Relaxed structures from a DFT study of AlCl3 adsorbed on Al-terminated RuAl(100)

They can include metastable forms and reference structures, such as a clean host or a free molecule. Learned potentials proposed many of the starting structures, and made any amorphous part.

A slab (Al49Cl3Ru36), relaxed in rev-vdW-DF2 with the first 48 atoms held:
88
Lattice="10.7907 0 0 -4.1503 9.9606 0 0 0 25" pbc="T T F"
Al 0 0 6
Al 4.15 0.83 6
Al 8.3 1.66 6
Al 1.66 2.49 6
Al 5.81 3.32 6
Al -0.83 4.15 6
Al 3.32 4.98 6
Al 7.471 5.81 6
Al 0.83 6.64 6
Al 4.98 7.471 6
Al -1.66 8.3 6
Al 2.49 9.131 6
Ru 2.075 0.415 7.496
Ru 6.225 1.245 7.496
Ru -0.415 2.075 7.496
Ru 3.735 2.905 7.496
Ru 7.886 3.735 7.496
Ru 1.245 4.565 7.496
Ru 5.395 5.395 7.496
Ru -1.245 6.225 7.496
Ru 2.905 7.056 7.496
Ru 7.055 7.886 7.496
Ru 0.415 8.716 7.496
Ru 4.565 9.546 7.496
Al 0 0 8.993
Al 4.15 0.83 8.993
Al 8.3 1.66 8.993
Al 1.66 2.49 8.993
Al 5.81 3.32 8.993
Al -0.83 4.15 8.993
Al 3.32 4.98 8.993
Al 7.471 5.81 8.993
Al 0.83 6.64 8.993
Al 4.98 7.471 8.993
Al -1.66 8.3 8.993
Al 2.49 9.131 8.993
Ru 2.075 0.415 10.489
Ru 6.225 1.245 10.489
Ru -0.415 2.075 10.489
Ru 3.735 2.905 10.489
Ru 7.886 3.735 10.489
Ru 1.245 4.565 10.489
Ru 5.395 5.395 10.489
Ru -1.245 6.225 10.489
Ru 2.905 7.056 10.489
Ru 7.055 7.886 10.489
Ru 0.415 8.716 10.489
Ru 4.565 9.546 10.489
Al 8.315 1.663 11.949
Al 0.033 0.005 11.988
Al 4.121 0.826 12.013
Al 1.674 2.463 12.007
Al 5.795 3.318 11.959
Al -0.823 4.148 11.956
Al 3.317 4.968 11.965
Al 7.474 5.814 11.955
Al 0.827 6.653 11.966
Al 4.983 7.47 11.954
Al -1.662 8.332 12.005
Al 2.468 9.122 11.957
Ru 6.255 1.251 13.486
Ru -0.395 2.071 13.509
Ru 7.888 3.733 13.497
Ru 1.242 4.579 13.514
Ru 5.394 5.399 13.492
Ru -1.246 6.218 13.511
Ru 2.91 7.051 13.515
Ru 7.068 7.893 13.511
Ru 0.387 8.728 13.549
Ru 4.547 9.538 13.482
Ru 3.72 2.887 13.554
Ru 2.105 0.423 14.056
Al 8.315 1.667 14.768
Al 5.814 3.333 14.76
Al -0.844 4.146 14.769
Al 3.332 4.975 14.782
Al 7.455 5.801 14.767
Al 0.835 6.654 14.782
Al 4.994 7.465 14.773
Al 2.484 9.119 14.761
Al 6.501 9.931 14.808
Al 4.375 0.877 14.931
Al 1.596 2.656 14.935
Al -1.662 8.126 14.935
Al 2.246 0.45 16.525
Cl 4.368 0.874 17.332
Cl 1.254 2.194 17.506
Cl -2.14 8.414 17.501

A slab (Al49Cl3Ru36), relaxed in rev-vdW-DF2 with the first 48 atoms held:
88
Lattice="10.7907 0 0 -4.1503 9.9606 0 0 0 25" pbc="T T F"
Al 0 0 6
Al 4.15 0.83 6
Al 8.3 1.66 6
Al 1.66 2.49 6
Al 5.81 3.32 6
Al -0.83 4.15 6
Al 3.32 4.98 6
Al 7.471 5.81 6
Al 0.83 6.64 6
Al 4.98 7.471 6
Al -1.66 8.3 6
Al 2.49 9.131 6
Ru 2.075 0.415 7.496
Ru 6.225 1.245 7.496
Ru -0.415 2.075 7.496
Ru 3.735 2.905 7.496
Ru 7.886 3.735 7.496
Ru 1.245 4.565 7.496
Ru 5.395 5.395 7.496
Ru -1.245 6.225 7.496
Ru 2.905 7.056 7.496
Ru 7.055 7.886 7.496
Ru 0.415 8.716 7.496
Ru 4.565 9.546 7.496
Al 0 0 8.993
Al 4.15 0.83 8.993
Al 8.3 1.66 8.993
Al 1.66 2.49 8.993
Al 5.81 3.32 8.993
Al -0.83 4.15 8.993
Al 3.32 4.98 8.993
Al 7.471 5.81 8.993
Al 0.83 6.64 8.993
Al 4.98 7.471 8.993
Al -1.66 8.3 8.993
Al 2.49 9.131 8.993
Ru 2.075 0.415 10.489
Ru 6.225 1.245 10.489
Ru -0.415 2.075 10.489
Ru 3.735 2.905 10.489
Ru 7.886 3.735 10.489
Ru 1.245 4.565 10.489
Ru 5.395 5.395 10.489
Ru -1.245 6.225 10.489
Ru 2.905 7.056 10.489
Ru 7.055 7.886 10.489
Ru 0.415 8.716 10.489
Ru 4.565 9.546 10.489
Al 4.153 0.815 11.948
Al 8.302 1.658 11.954
Al 1.656 2.505 11.959
Al 5.809 3.344 11.957
Al -0.82 4.157 11.965
Al 3.313 5.009 12.013
Al 7.458 5.808 11.966
Al 0.86 6.638 12.007
Al 4.95 7.46 12.005
Al -1.656 8.295 11.956
Al 2.498 9.098 11.988
Al 6.638 9.956 11.955
Ru 2.078 0.413 13.497
Ru 6.225 1.264 13.482
Ru -0.419 2.075 13.492
Ru 3.741 2.875 13.486
Ru 7.891 3.733 13.516
Ru 5.373 5.416 13.549
Ru -1.259 6.223 13.514
Ru 7.062 7.889 13.511
Ru 0.426 8.699 13.509
Ru 4.563 9.53 13.511
Ru 1.256 4.587 13.554
Ru 2.909 7.025 14.058
Al 0.002 0.018 14.767
Al 4.149 0.814 14.769
Al 8.31 1.65 14.773
Al 1.649 2.482 14.76
Al 5.819 3.331 14.761
Al -0.821 4.141 14.782
Al 7.46 5.801 14.782
Al -1.662 8.315 14.769
Al 2.464 9.271 14.808
Al 3.363 4.754 14.931
Al 0.653 6.636 14.933
Al 5.141 7.54 14.936
Al 2.938 6.884 16.526
Cl 3.361 4.761 17.331
Cl 0.954 7.136 17.511
Cl 4.694 7.867 17.497
